Relaxed surfaces of NdGaC (C2/m)

Miller indices refer to the conventional cell with roughly a = 7.6 Å, b = 4.1 Å, c = 7.8 Å, beta = 105.2°. A slab's termination, or an adsorbate's site, needn't be the most stable one. Unless it was free, the lattice is the bulk crystal's, which may come from another functional.

A (11-2) slab (10 C, 10 Ga and 10 Nd atoms), relaxed in r2SCAN:
30
Lattice="4.2559 0 0 -1.3708 9.7804 0 0 0 27.3403" pbc="T T F"
Ga 2.777 8.122 7.778
Nd -0.066 1.87 8.222
C 1.888 3.428 8.151
C 2.874 4.26 8.174
Ga 0.649 9.201 8.226
Nd 0.592 5.807 8.327
Ga 2.195 0.654 10.455
Nd 2.337 4.071 10.924
C -0.026 5.65 10.928
C 0.982 6.479 10.943
Nd 2.879 8.054 10.982
Ga 0.087 1.612 11.249
Ga 0.263 2.966 13.266
Nd 0.376 6.299 13.636
Nd 2.284 0.519 13.705
C 2.273 7.885 13.662
C -0.983 8.714 13.678
Ga 2.397 3.853 14.074
Ga 2.574 5.207 16.091
C 1.678 0.34 16.397
C 2.686 1.168 16.412
Nd 0.323 2.747 16.416
Nd 2.666 8.545 16.358
Ga 0.465 6.165 16.886
Nd 2.068 1.012 19.013
Nd 2.727 4.949 19.118
Ga 0.64 7.398 19.114
C -0.213 2.558 19.167
C 0.773 3.39 19.189
Ga 2.769 8.477 19.563
